Relaxed structures: amorphous SiO2/HfO2 with an oxide layer of 75% Li and 25% Be

Each slab has the added oxide between SiO2 below and HfO2 above. Learned potentials melted, quenched and relaxed it. DFT then relaxed only its middle, for up to 12 steps.

A slab (Be2Hf24Li6O101Si24), relaxed in r2SCAN:
157
Lattice="10.5 0 0 0 10.5 0 0 0 28" pbc="T T F"
O 6.974 1.133 5.473
O 1.548 0.157 5.697
O 4.211 0.313 5.654
O 9.504 0.503 5.663
O 8.792 3.213 5.663
Si 8.408 1.641 6.062
O 10.424 8.464 6.191
Si 5.689 0.572 6.324
O 9.564 5.928 6.311
Si 2.854 0.858 6.369
O 3.076 2.492 6.444
Si 0.152 10.073 6.357
Si 8.686 4.574 6.608
O 7.142 5.053 6.59
O 6.045 9.573 6.818
Si 9.586 7.378 7.088
O 4.683 4.481 7.207
O 8.088 7.968 7.187
O 5.433 1.809 7.36
Si 4.251 2.934 7.506
O 8.391 1.663 7.696
Si 5.97 5.375 7.653
O 5.741 6.997 7.732
Si 6.633 8.383 7.731
O 2.651 0.529 7.98
O 0.504 2.255 8.035
O 0.215 10.229 7.992
O 9.149 4.119 8.102
Si 9.465 2.589 8.498
Si 1.196 0.878 8.613
O 10.138 7.206 8.621
O 3.826 2.789 9.046
O 6.43 4.784 9.089
O 6.766 9.087 9.173
O 9.318 2.341 10.049
Si 0.033 7.849 10.017
O 1.217 0.821 10.181
O 9.398 8.969 10.239
O 1.629 8.376 10.296
Li 2.575 10.069 10.327
Be 6.807 5.244 10.418
Si 7.773 9.247 10.48
Li 0.545 2.621 10.58
Si 3.629 2.936 10.666
Li 7.668 1.989 10.781
Li 9.889 0.416 11.024
O 8.207 5.633 11.041
O 7.742 0.195 11.085
O 4.245 1.488 11.093
O 0.296 6.707 11.187
O 4.499 4.14 11.335
O 2.177 3.189 11.357
O 3.161 6.405 11.487
Be 8.973 4.275 11.603
O 5.932 6.106 11.589
Si 1.792 7.258 11.577
O 7.433 8.151 11.652
O 10.438 4.159 11.875
O 7.815 3.367 12.1
Si 4.442 5.563 12.098
Si 7.479 6.62 12.154
O 2.763 10.181 12.22
Si 3.969 0.758 12.502
Si 1.147 3.528 12.716
O 0.027 10.06 12.776
O 5.293 10.346 12.818
Li 7.395 0.018 12.874
O 1.714 8.001 13.023
Si 1.532 9.639 13.15
O 0.621 2.126 13.304
O 3.549 1.765 13.638
O 7.888 6.325 13.639
Si 7.654 2.909 13.653
O 4.487 5.679 13.7
O 8.274 1.391 13.822
O 1.813 4.455 13.83
O 6.083 2.97 13.993
O 4.53 8.225 14.172
Si 5.415 9.557 14.249
Hf 10.114 0.822 14.428
O 6.996 9.24 14.386
O 8.564 3.818 14.637
O 1.672 10.111 14.675
Si 4.432 6.77 14.93
Li 1.229 7.672 15.075
Hf 4.636 2.357 15.207
O 4.983 0.145 15.337
Hf 8.757 5.612 15.412
O 0.119 6.174 15.35
O 2.957 6.731 15.649
O 9.174 9.865 15.7
Hf 1.677 4.888 15.843
Si 7.796 9.072 15.829
O 3.452 3.747 15.978
O 0.492 1.443 16.117
O 5.518 6.671 16.082
O 8.058 7.48 16.09
O 6.199 2.066 16.588
O 1.274 8.524 16.715
Hf 1.923 10.454 16.734
O 0.209 3.96 16.822
O 3.506 1.408 16.867
O 6.754 9.422 17.051
O 7.673 5.054 17.198
Hf 5.177 0.281 17.439
O 3.657 9.387 17.442
O 2.586 5.273 17.759
Hf 6.821 6.855 17.754
Hf 3.181 7.335 17.791
Hf 10.477 2.334 17.91
Hf 6.803 3.272 18.127
Hf 3.496 3.489 18.173
O 0.466 10.482 18.151
O 5.24 4.461 18.266
Hf 10.419 8.558 18.27
O 8.576 2.269 18.584
O 5.035 7.239 18.64
O 8.642 7.505 18.607
O 1.773 2.354 18.693
O 5.178 1.879 18.769
O 1.478 7.408 18.806
O 3.363 3.408 20.359
O 6.875 3.405 20.361
O 10.371 3.407 20.362
O 3.367 8.655 20.354
O 6.875 8.655 20.356
O 10.37 8.656 20.355
O 3.366 0.878 20.553
O 6.871 0.878 20.551
O 10.368 0.879 20.556
O 3.369 6.127 20.554
O 6.868 6.126 20.55
O 10.367 6.127 20.554
Hf 1.617 1.994 20.845
Hf 5.118 1.992 20.838
Hf 8.62 1.996 20.843
Hf 1.617 7.242 20.836
Hf 5.119 7.242 20.839
Hf 8.618 7.244 20.837
Hf 3.367 4.656 21.945
Hf 6.868 4.658 21.945
Hf 10.367 4.657 21.948
Hf 3.367 9.903 21.941
Hf 6.87 9.907 21.941
Hf 10.368 9.904 21.942
O 1.62 3.36 22.321
O 5.115 3.361 22.309
O 8.623 3.361 22.32
O 1.62 8.607 22.311
O 5.119 8.61 22.309
O 8.621 8.61 22.312
O 1.617 0.549 22.371
O 5.119 0.551 22.363
O 8.618 0.553 22.37
O 1.617 5.803 22.369
O 5.12 5.804 22.371
O 8.614 5.805 22.368

A slab (Be2Hf24Li6O101Si24), relaxed in r2SCAN:
157
Lattice="10.5 0 0 0 10.5 0 0 0 27" pbc="T T F"
O 3.003 5.303 5.022
O 2.218 7.992 5.056
O 0.328 6.162 5.255
O 0.389 10.054 5.293
O 3.007 0.001 5.585
O 3.948 2.685 5.576
Si 1.937 6.441 5.56
O 8.006 0.011 5.714
O 5.602 4.932 5.803
O 9.13 8.247 5.782
Si 1.809 9.397 5.818
Si 4.059 4.326 5.868
O 8.254 5.712 6.02
Si 9.542 6.713 6.133
Si 9.46 9.825 6.077
Si 3.913 1.186 6.295
O 5.473 0.71 6.451
Si 6.841 5.403 6.8
Si 6.946 0.243 6.957
O 2.064 6.485 7.186
O 3.537 4.511 7.349
O 1.465 8.93 7.381
O 6.519 6.773 7.623
O 9.767 10.467 7.566
O 3.166 1.264 7.74
O 10.076 6.903 7.66
O 6.835 9.361 7.827
O 7.665 1.368 7.908
O 7.048 4.171 7.855
Si 1.074 7.456 8.021
Si 9.141 1.09 8.583
Si 6.793 7.977 8.682
O 10.055 2.446 8.818
O 1.786 3.999 8.932
Si 3.473 4.334 8.993
Si 3.154 1.406 9.346
Si 6.611 4.093 9.377
O 5.179 4.795 9.45
O 1.126 7.464 9.603
O 5.398 8.235 9.645
O 3.894 2.815 9.654
Si 0.813 3.01 9.708
O 7.871 7.56 9.835
O 3.186 5.783 9.854
O 3.869 0.072 10.018
O 9.06 0.34 10.019
O 1.666 1.613 9.971
O 6.704 2.628 10.073
O 7.761 4.953 10.118
Li 4.941 6.354 10.414
Si 2.228 6.831 10.584
Si 4.405 9.129 10.647
Si 8.008 6.316 10.909
O 0.3 3.839 11.04
O 3.175 8.082 10.997
Si 9.3 0.682 11.565
Si 7.05 2.458 11.634
O 9.446 6.155 11.595
O 1.513 6.139 11.835
O 8.635 2.156 11.889
Si 0.2 5.172 11.999
O 6.767 6.371 12.019
O 0.31 0.677 12.07
O 4.905 9.45 12.119
O 6.298 1.095 12.177
Li 4.397 0.835 12.25
O 6.601 3.753 12.431
O 8.449 10.135 12.465
O 2.641 1.034 13.244
Si 6.485 5.191 13.184
Si 7.15 0.159 13.277
Li 3.009 9.378 13.321
Si 1.028 0.89 13.519
O 0.148 4.792 13.552
Li 5.363 8.398 13.646
O 4.977 5.304 13.748
Be 3.246 2.223 14.024
O 4.72 2.408 14.241
O 0.411 2.143 14.315
O 7.599 5.232 14.324
O 6.783 9.464 14.292
O 7.432 1.326 14.413
Li 9.034 2.318 14.352
O 0.792 10.001 14.355
O 2.569 3.414 14.711
O 3.966 8.877 14.783
Be 6.025 1.993 14.974
Hf 0.701 4.058 15.294
Hf 4.338 4.281 15.387
O 6.234 3.282 15.919
O 9.253 3.351 15.921
O 5.744 0.831 16.148
O 9.386 0.764 16.17
O 2.489 5.424 16.163
O 9.645 5.778 16.165
Hf 7.6 10.149 16.156
O 2.46 0.258 16.339
Hf 7.756 4.795 16.276
O 5.763 5.714 16.293
Hf 0.454 9.961 16.312
Hf 4.334 9.766 16.381
O 9.089 8.798 16.613
O 6.268 8.822 16.907
O 0.978 8.188 17.092
O 0.984 3.067 17.278
O 3.958 3.088 17.289
Hf 9.413 2.18 17.609
Hf 2.436 6.873 17.572
Hf 9.668 7.081 17.572
O 3.927 8.238 17.603
Hf 2.471 1.683 17.713
Hf 5.924 2.176 17.716
Hf 5.713 7.057 17.701
Li 2.483 4.327 17.894
O 7.603 0.758 18.033
O 7.699 3.343 17.953
O 7.719 6.247 17.981
O 0.608 0.629 18.143
O 4.258 0.689 18.239
O 4.096 5.803 18.271
O 0.761 5.885 18.26
O 2.426 1.863 19.824
O 5.923 1.864 19.82
O 9.424 1.865 19.821
O 2.426 7.111 19.807
O 5.93 7.114 19.806
O 9.433 7.111 19.805
O 2.43 4.581 20.007
O 5.928 4.584 19.999
O 9.428 4.583 20.005
O 2.428 9.836 20.011
O 5.927 9.838 20.015
O 9.429 9.838 20.009
Hf 0.678 0.452 20.303
Hf 4.177 0.453 20.307
Hf 7.679 0.453 20.304
Hf 0.68 5.699 20.287
Hf 4.178 5.7 20.286
Hf 7.679 5.702 20.285
Hf 2.429 3.116 21.405
Hf 5.927 3.119 21.401
Hf 9.426 3.117 21.403
Hf 2.428 8.36 21.395
Hf 5.929 8.362 21.397
Hf 9.43 8.36 21.393
O 0.674 1.818 21.778
O 4.179 1.821 21.781
O 7.676 1.823 21.776
O 0.678 4.261 21.821
O 4.179 4.265 21.821
O 7.675 4.267 21.819
O 0.678 7.062 21.763
O 4.181 7.068 21.758
O 7.681 7.069 21.758
O 0.678 9.505 21.825
O 4.175 9.508 21.83
O 7.681 9.509 21.825

A slab (Be2Hf24Li6O101Si24), relaxed in r2SCAN:
157
Lattice="10.5 0 0 0 10.5 0 0 0 27" pbc="T T F"
O 2.867 2.865 5.245
O 5.545 3.432 5.212
O 0.218 3.483 5.207
O 0.972 0.906 5.343
O 7.656 1.917 5.28
O 0.403 8.743 5.4
O 8.999 10.304 5.4
O 10.279 6.094 5.518
O 8.203 4.44 5.616
Si 1.363 2.436 5.734
Si 7.058 3.302 5.828
O 2.228 7.192 5.93
Si 0.024 10.211 5.922
Si 9.795 4.607 5.967
Si 7.805 0.562 6.145
Si 4.264 2.882 6.091
Si 0.621 7.326 6.14
O 6.435 10.212 6.141
O 4.045 9.175 6.39
O 4.459 1.349 6.62
Si 3.308 7.849 6.939
Si 5.028 10.358 6.923
O 4.31 6.599 7.229
O 4.238 3.925 7.348
O 1.403 2.57 7.355
O 6.815 3.069 7.399
O 10.083 4.404 7.579
O 0.079 10.281 7.559
O 8.265 0.832 7.69
O 0.199 7.421 7.725
O 2.075 5.135 7.76
Si 3.682 5.298 7.982
Si 1.043 3.939 8.155
O 2.537 8.238 8.328
O 5.268 10.115 8.502
Si 9.358 0.05 8.611
O 5.842 5.213 8.817
Si 6.616 3.849 8.856
Si 1.129 7.802 8.983
O 8.626 9.271 9.231
O 1.045 3.349 9.647
O 9.852 1.153 9.741
O 3.506 5.42 9.696
O 5.88 2.676 9.758
O 8.031 4.123 9.798
O 1.059 6.456 9.876
O 8.289 6.804 9.985
Si 5.223 9.696 10.037
O 0.957 9.057 10.059
O 6.211 8.413 10.249
Li 5.427 6.05 10.429
Si 7.886 8.334 10.367
Si 0.564 2.009 10.47
O 3.661 9.57 10.462
Si 2.296 5.827 10.723
O 1.76 0.957 10.781
Li 8.596 2.549 10.837
Si 8.079 5.433 10.854
Si 2.15 9.882 10.896
O 5.856 0.344 10.96
Si 5.782 1.938 11.161
O 2.916 7.063 11.577
O 10.342 2.758 11.699
Be 0.193 4.287 11.76
O 1.682 4.792 11.81
O 9.462 5.314 11.842
O 6.785 5.516 11.767
O 8.44 8.774 11.786
O 7.159 2.226 12.023
O 4.471 2.305 12.033
Li 10.262 8.898 12.009
O 1.925 9.347 12.42
Si 2.074 7.74 12.833
Be 9.669 6.574 12.941
O 0.522 7.3 12.861
Li 2.679 5.112 13.477
Li 7.702 8.603 13.456
Li 7.315 5.43 13.61
Si 7.306 2.119 13.657
Si 4.235 2.157 13.651
O 8.6 6.959 13.961
O 2.968 7.239 14.048
O 3.479 0.796 14.085
O 8.007 0.753 14.145
O 5.781 2.143 14.247
O 3.439 3.492 14.154
O 8.045 3.457 14.166
O 7.386 8.914 15.687
O 2.119 5.523 15.836
O 7.37 5.545 15.843
O 9.924 5.455 15.844
O 4.659 8.949 15.816
O 9.907 9.026 15.794
Hf 8.616 0.099 15.948
O 4.655 5.572 15.877
O 2.117 8.981 15.852
Hf 3.401 0.061 15.954
O 9.604 2.007 15.96
Hf 8.626 3.901 16.048
Hf 8.589 7.23 15.994
Hf 3.407 3.962 16.147
Hf 3.265 7.269 16.088
O 4.114 2.022 16.262
O 1.751 0.518 17.134
O 7.01 0.463 17.139
O 7.011 3.488 17.204
O 1.746 3.537 17.261
Hf 0.712 9.008 17.329
Hf 5.995 8.973 17.304
Hf 0.724 5.516 17.357
Hf 5.995 5.563 17.362
Hf 0.45 1.994 17.455
Hf 5.697 1.981 17.466
O 1.85 7.257 17.616
O 7.133 7.284 17.588
O 4.561 0.122 17.842
O 9.771 0.182 17.846
O 4.609 7.272 17.817
O 9.849 7.254 17.76
O 9.771 3.814 17.877
O 4.582 3.88 17.891
O 0.475 2.005 19.503
O 5.724 2.004 19.502
O 0.476 5.506 19.505
O 5.726 5.506 19.504
O 0.476 9.005 19.503
O 5.726 9.004 19.504
O 3.197 2.003 19.698
O 8.447 2.002 19.697
O 3.197 5.501 19.699
O 8.448 5.502 19.699
O 3.198 9 19.699
O 8.447 9.002 19.699
Hf 4.31 0.252 19.986
Hf 9.561 0.252 19.986
Hf 4.311 3.751 19.987
Hf 9.562 3.751 19.987
Hf 4.312 7.252 19.988
Hf 9.562 7.253 19.987
Hf 1.725 2.001 21.087
Hf 6.974 2 21.087
Hf 1.725 5.5 21.089
Hf 6.976 5.5 21.089
Hf 1.726 8.999 21.089
Hf 6.975 9 21.087
O 8.121 0.25 21.51
O 0.429 0.254 21.46
O 2.871 0.25 21.509
O 5.679 0.256 21.46
O 0.429 3.754 21.461
O 2.871 3.75 21.513
O 5.68 3.754 21.459
O 8.121 3.75 21.512
O 2.87 7.248 21.512
O 8.12 7.25 21.511
O 0.429 7.256 21.463
O 5.679 7.255 21.462

A slab (Be2Hf24Li6O101Si24), relaxed in r2SCAN:
157
Lattice="10.5 0 0 0 10.5 0 0 0 27" pbc="T T F"
O 1.528 5.65 5.109
O 10.086 7.745 5.208
O 4.692 8.739 5.249
O 2.357 2.89 5.31
O 7.409 8.107 5.296
O 2.846 0.21 5.357
O 0.362 1.265 5.383
O 3.949 4.829 5.733
O 2.122 8.178 5.728
Si 0.961 7.053 5.79
O 8.904 10.155 5.777
Si 1.901 1.433 5.872
Si 2.369 4.428 5.863
Si 8.849 8.543 5.929
O 8.444 2.309 6.009
O 6.804 4.389 6.022
Si 3.306 9.261 5.956
Si 5.981 8.136 6.06
Si 9.491 1.085 6.229
Si 5.364 5.053 6.503
O 5.612 6.641 6.543
Si 8.04 3.655 6.832
O 9.398 4.539 7.084
O 1.598 4.3 7.319
O 0.579 6.617 7.307
O 6.166 9.104 7.367
O 1.927 1.31 7.504
O 8.875 8.168 7.503
O 3.611 9.394 7.555
O 9.86 1.13 7.816
Si 0.256 5.11 7.822
O 5.057 4.369 7.934
O 7.438 3.297 8.31
Si 4.966 9.235 8.446
Si 0.757 1.27 8.621
Li 1.94 9.164 8.849
O 5.248 0.196 8.994
Si 6.056 3.743 9.053
Si 8.948 8.341 9.13
O 0.126 5.074 9.397
O 0.437 2.577 9.506
O 4.814 8.105 9.54
O 0.019 8.232 9.615
O 1.408 0.24 9.681
O 8.333 9.776 9.663
O 5.39 2.546 9.883
O 8.077 7.204 9.916
O 6.23 4.908 10.15
Si 5.194 1.03 10.345
Si 0.482 3.874 10.475
O 2.442 8.414 10.534
Si 3.956 7.926 10.944
Be 2.213 0.697 10.99
Si 0.902 7.957 11
O 3.817 0.719 11.125
O 3.988 6.286 11.057
O 1.891 3.943 11.21
Si 7.911 10.148 11.205
O 6.483 0.506 11.272
Si 5.373 5.46 11.396
O 1.03 6.477 11.468
Si 7.793 7.176 11.544
O 9.735 3.899 11.559
O 9.101 0.473 11.954
O 6.391 6.525 12.044
O 7.746 8.737 11.982
O 4.66 8.762 12.085
O 0.35 8.96 12.142
O 1.36 0.892 12.266
O 4.781 4.321 12.339
O 8.942 6.345 12.267
Si 0.064 10.496 12.632
Hf 2.249 5.363 12.713
Si 9.48 4.904 12.816
Hf 4.789 10.472 13.224
O 4.345 1.926 13.412
O 2.924 6.936 13.518
O 0.406 5.126 13.626
Si 4.516 3.487 13.753
Li 2.199 2.054 13.955
Li 8.41 0.886 14.127
O 8.618 4.447 14.097
O 10.254 0.043 14.205
O 3.013 3.989 14.159
O 6.493 10.336 14.16
Li 4.441 7.548 14.27
Li 1.635 7.829 14.524
O 3.547 9.654 14.456
O 5.734 3.852 14.713
Be 0.694 10.416 15.418
Hf 10 5.171 15.62
O 1.696 1.083 15.774
O 7.999 1.503 15.811
O 5.099 6.338 15.824
O 1.142 6.412 15.843
O 8.27 6.53 15.776
Hf 6.708 5.06 15.972
O 4.781 1.123 16.089
Li 2.605 4.911 16.103
O 1.21 9.13 16.105
Hf 6.638 0.019 16.192
O 0.599 3.705 16.294
Hf 3.269 10.187 16.404
O 5.219 9.085 16.617
O 8.575 4.267 16.815
O 8.088 9.315 16.888
O 3.1 3.484 17.264
Hf 1.401 2.315 17.405
O 6.247 3.723 17.404
Hf 8.247 2.438 17.503
Hf 4.69 7.369 17.5
Hf 1.416 7.537 17.459
Hf 8.276 7.528 17.498
Hf 4.721 2.463 17.573
O 3.08 8.706 17.728
O 6.584 1.146 18.026
O 10.04 1.516 17.969
O 2.989 6.267 17.957
O 6.576 6.506 17.97
O 10.064 6.698 17.966
O 3.047 1.015 18.051
O 1.291 2.352 19.658
O 4.792 2.351 19.66
O 8.294 2.354 19.659
O 1.294 7.601 19.658
O 4.793 7.601 19.655
O 8.292 7.603 19.657
O 1.297 5.075 19.854
O 4.795 5.074 19.855
O 8.295 5.076 19.853
O 1.299 10.326 19.856
O 4.795 10.325 19.855
O 8.295 10.326 19.854
Hf 3.047 0.94 20.145
Hf 6.545 0.94 20.144
Hf 10.047 0.94 20.142
Hf 3.046 6.189 20.142
Hf 6.545 6.19 20.141
Hf 10.046 6.19 20.14
Hf 1.295 3.603 21.243
Hf 4.795 3.604 21.244
Hf 8.296 3.604 21.243
Hf 1.296 8.853 21.242
Hf 4.795 8.852 21.242
Hf 8.294 8.854 21.242
O 3.043 2.312 21.614
O 6.545 2.311 21.614
O 10.045 2.308 21.615
O 3.047 7.561 21.612
O 6.543 7.56 21.612
O 10.044 7.558 21.612
O 10.045 4.749 21.665
O 3.046 4.753 21.672
O 6.546 4.752 21.669
O 3.046 10.001 21.674
O 6.545 10.001 21.67
O 10.046 9.998 21.665

A slab (Be2Hf24Li6O101Si24), relaxed in r2SCAN:
157
Lattice="10.5 0 0 0 10.5 0 0 0 28" pbc="T T F"
O 2.196 9.582 5.439
O 3.457 1.497 5.578
O 4.907 9.695 5.597
O 2.229 6.995 5.724
O 3.56 4.339 5.821
O 10.252 8.343 5.954
Si 3.481 10.419 6.009
Si 1.383 8.343 6.157
O 7.583 8.795 6.209
Si 3.714 2.834 6.508
Si 2.72 5.62 6.487
O 10.402 2.577 6.719
Si 6.082 9.27 6.674
O 9.355 0.16 6.794
O 1.267 4.969 6.808
Si 9.071 9.065 6.865
O 5.261 2.635 7.028
O 6.335 0.138 7.489
Si 0.986 3.529 7.482
O 5.471 8.047 7.537
Si 9.438 1.567 7.575
O 2.467 2.821 7.605
O 3.37 10.364 7.649
O 7.912 2.169 7.727
O 3.667 6.087 7.734
Si 6.341 1.71 7.844
O 1.453 8.596 7.763
Si 4.519 7.212 8.546
O 9.073 8.654 8.453
Si 2.511 9.425 8.667
O 0.241 3.894 8.856
O 10.253 1.353 8.968
O 9.43 6.233 9.194
O 3.45 8.221 9.257
O 6.03 1.803 9.458
O 5.27 6.372 9.676
Si 8.908 7.653 9.669
Si 10.485 5.16 9.832
O 1.658 10.156 9.84
O 1.362 5.867 10.235
Si 0.618 0.899 10.251
O 7.434 7.584 10.251
O 7.551 10.261 10.275
Si 6.339 0.825 10.717
Li 1.476 7.683 10.751
O 1.506 2.026 10.932
Si 6.274 6.637 10.93
O 9.935 8.096 10.904
O 9.696 4.67 11.166
O 7.048 5.22 11.305
O 5.032 0.243 11.36
O 10.017 0.416 11.359
Be 2.189 5.535 11.521
Si 8.456 0.077 11.604
O 7.426 1.329 11.995
O 2.63 4.197 11.98
Si 8.457 5.122 12.102
O 5.592 7.311 12.174
Si 2.149 2.719 12.3
O 2.296 6.89 12.347
Be 4.042 0.414 12.503
Si 9.452 8.048 12.482
O 8.604 6.682 12.725
O 8.488 9.351 12.693
O 3.416 1.811 12.767
Li 3.979 7.925 12.862
O 8.493 4.085 13.312
O 0.236 8.096 13.435
O 0.979 2.687 13.457
Li 7.741 2.35 13.645
Li 6.715 7.281 13.611
O 3.794 9.78 13.565
Si 1.386 6.903 13.71
O 0.57 5.52 13.883
Li 4.717 2.554 13.989
Li 0.652 1.009 14.368
Hf 10.224 3.878 14.615
O 6.388 3.196 14.738
O 9.303 1.925 14.884
O 6.441 6.084 14.947
O 2.281 7.299 14.955
Si 3.725 10.354 15.082
Si 7.06 4.617 15.246
O 4.956 0.936 15.257
O 2.37 0.738 15.352
O 8.646 4.774 15.717
O 3.838 9.22 16.29
O 8.123 10.407 16.293
Si 8.972 1.284 16.364
O 0.749 3.468 16.401
Hf 5.766 2.095 16.706
O 3.887 2.986 16.809
O 6.379 4.52 16.77
O 0.508 5.97 16.767
O 4.009 6.14 16.832
O 7.536 7.874 16.783
O 0.044 1.001 16.894
O 0.434 8.514 16.854
Hf 2.013 1.959 16.953
O 7.83 2.322 17.026
Hf 2.165 7.105 16.966
Hf 5.881 6.659 17.088
Hf 9.387 7.132 17.098
O 5.709 0.358 17.875
Hf 7.479 9.632 18.09
O 2.28 0.358 18.197
Hf 0.473 4.47 18.257
Hf 4.035 4.508 18.302
O 9.032 5.595 18.336
Hf 4.003 9.682 18.276
Hf 0.292 9.916 18.31
Hf 7.662 4.047 18.357
O 2.255 5.54 18.462
O 5.635 8.314 18.537
O 2.469 8.277 18.637
O 9.029 0.226 18.692
O 2.105 3.042 18.713
O 5.757 2.979 18.707
O 9.261 8.268 18.724
O 9.42 3.136 18.792
O 5.776 5.617 18.757
O 0.504 4.176 20.379
O 4.003 4.175 20.38
O 7.505 4.177 20.379
O 0.503 9.425 20.361
O 4 9.424 20.36
O 7.502 9.424 20.363
O 0.505 1.653 20.57
O 4.008 1.651 20.569
O 7.507 1.653 20.571
O 0.504 6.898 20.562
O 4.005 6.899 20.564
O 7.504 6.898 20.562
Hf 2.255 8.016 20.846
Hf 5.755 8.015 20.845
Hf 9.255 8.014 20.846
Hf 2.257 2.767 20.865
Hf 5.756 2.767 20.866
Hf 9.255 2.769 20.865
Hf 0.506 0.178 21.948
Hf 4.006 0.177 21.948
Hf 7.506 0.178 21.95
Hf 0.504 5.434 21.958
Hf 4.004 5.435 21.959
Hf 7.504 5.435 21.96
O 2.253 4.143 22.334
O 5.754 4.143 22.334
O 9.253 4.143 22.334
O 2.256 9.39 22.314
O 5.753 9.389 22.312
O 9.258 9.388 22.313
O 2.256 1.328 22.385
O 5.758 1.328 22.388
O 9.256 1.327 22.387
O 2.253 6.584 22.379
O 5.754 6.585 22.381
O 9.254 6.584 22.381

A slab (Be2Hf24Li6O101Si24), relaxed in r2SCAN:
157
Lattice="10.5 0 0 0 10.5 0 0 0 27" pbc="T T F"
O 2.8 1.732 5.056
O 3.78 4.45 5.149
O 2.109 9.531 5.289
O 5.702 6.305 5.404
O 2.849 6.98 5.481
Si 3.501 2.99 5.838
Si 4.111 5.93 5.8
O 8.087 7.658 5.874
Si 2.239 0.499 5.987
Si 1.842 8.138 6.13
O 0.204 7.961 6.187
O 4.866 2.257 6.328
O 8.111 5.045 6.277
Si 7.133 6.383 6.276
O 0.777 1.049 6.413
O 9.102 10.183 6.392
Si 9.228 8.556 6.644
O 8.94 2.442 6.701
Si 9.775 1.052 7.001
O 2.535 3.349 7.103
O 3.264 0.193 7.268
Si 8.142 3.76 7.302
O 4.159 5.885 7.424
O 6.579 3.515 7.58
O 2.259 8.384 7.699
Si 5.511 2.351 7.803
O 6.653 6.576 7.819
O 4.837 8.443 7.832
O 8.918 8.432 8.234
Si 3.508 9.333 8.162
Si 5.133 6.892 8.267
O 6.283 1.079 8.448
O 9.939 0.973 8.621
Si 2.794 3.078 8.672
O 8.663 4.085 8.813
O 4.367 2.756 8.871
O 1.903 1.802 9.176
O 2.3 4.463 9.362
Si 0.713 0.78 9.697
O 1.073 9.636 9.718
O 3.708 9.817 9.671
O 4.891 6.896 9.835
Si 8.509 8.65 9.778
Si 6.95 0.875 9.932
O 8.027 10.182 9.997
Si 7.938 3.792 10.256
O 7.203 7.857 10.32
O 7.763 2.182 10.403
O 6.399 4.377 10.467
O 1.741 6.916 10.512
O 9.75 8.076 10.637
Si 2.308 5.359 10.704
Si 0.854 8.349 10.756
O 5.697 0.637 10.931
Si 5.774 7.624 10.973
Si 4.346 10.25 11.092
O 3.849 5.224 11.247
O 0.519 1.087 11.269
O 8.899 4.378 11.397
Si 5.336 4.751 11.646
O 4.921 8.796 11.679
O 1.504 4.533 11.819
O 3.275 0.587 11.942
O 5.996 6.356 12.043
Be 1.695 0.645 12.245
O 1.2 8.779 12.272
Li 9.186 1.209 12.559
Li 3.739 2.394 12.841
O 5.218 3.774 12.894
Si 8.898 4.218 13.04
Li 2.312 7.517 13.288
O 8.402 2.765 13.442
Si 1.431 4.487 13.458
O 9.056 10.076 13.484
O 7.883 5.422 13.556
Si 6.767 6.593 13.59
O 1.355 0.636 13.744
O 10.336 4.564 13.678
O 7.22 8.079 13.745
O 2.218 3.159 14.049
O 2.208 5.773 14.045
Hf 0.29 9.399 14.14
Li 6.751 3.097 14.227
Li 4 4.928 14.249
O 5.446 6.216 14.426
Be 8.184 9.177 14.472
O 1.728 8.175 14.898
O 9.424 8.171 15.193
Hf 1.672 1.673 15.516
O 7.722 10.246 15.791
O 10.421 2.754 15.875
O 0.198 0.135 15.957
O 7.095 2.467 16.043
O 3.349 0.605 16.072
O 3.67 5.267 16.13
O 7.234 5.316 16.223
O 0.157 5.764 16.24
Hf 2.045 6.695 16.172
Hf 8.83 1.544 16.292
Hf 5.385 6.496 16.427
Hf 8.784 6.743 16.539
Li 5.346 1.391 16.625
O 3.983 7.903 16.645
O 6.867 7.79 16.715
O 2.008 2.972 17.184
Hf 0.142 4.145 17.542
O 1.648 8.219 17.519
Hf 3.442 9.681 17.501
Hf 7.064 3.88 17.621
Hf 7.286 9.494 17.592
O 5.212 2.932 17.684
Hf 3.586 4.047 17.741
Hf 0.164 9.485 17.699
O 8.888 2.94 17.825
O 9.046 8.231 17.875
O 5.398 10.35 17.941
O 8.883 0.327 18.056
O 1.891 5.41 18.115
O 8.959 5.442 18.139
O 1.79 0.213 18.185
O 5.385 5.46 18.152
O 0.128 4.284 19.766
O 3.629 4.283 19.763
O 7.128 4.282 19.765
O 0.127 9.534 19.763
O 3.629 9.532 19.764
O 7.128 9.533 19.764
O 0.128 1.56 19.96
O 3.629 1.559 19.959
O 7.129 1.56 19.961
O 0.13 6.812 19.957
O 3.629 6.81 19.961
O 7.13 6.809 19.96
Hf 1.878 0.448 20.245
Hf 5.379 0.447 20.248
Hf 8.877 0.448 20.248
Hf 1.878 5.698 20.248
Hf 5.379 5.697 20.248
Hf 8.879 5.697 20.248
Hf 0.129 3.033 21.349
Hf 3.629 3.033 21.347
Hf 7.129 3.034 21.349
Hf 0.129 8.282 21.346
Hf 3.629 8.283 21.348
Hf 7.13 8.282 21.348
O 1.882 4.328 21.72
O 5.375 4.328 21.721
O 8.875 4.329 21.723
O 1.877 9.578 21.719
O 5.378 9.577 21.721
O 8.877 9.578 21.721
O 1.878 1.887 21.771
O 5.378 1.887 21.772
O 8.879 1.889 21.773
O 1.878 7.137 21.773
O 5.38 7.137 21.773
O 8.881 7.137 21.773
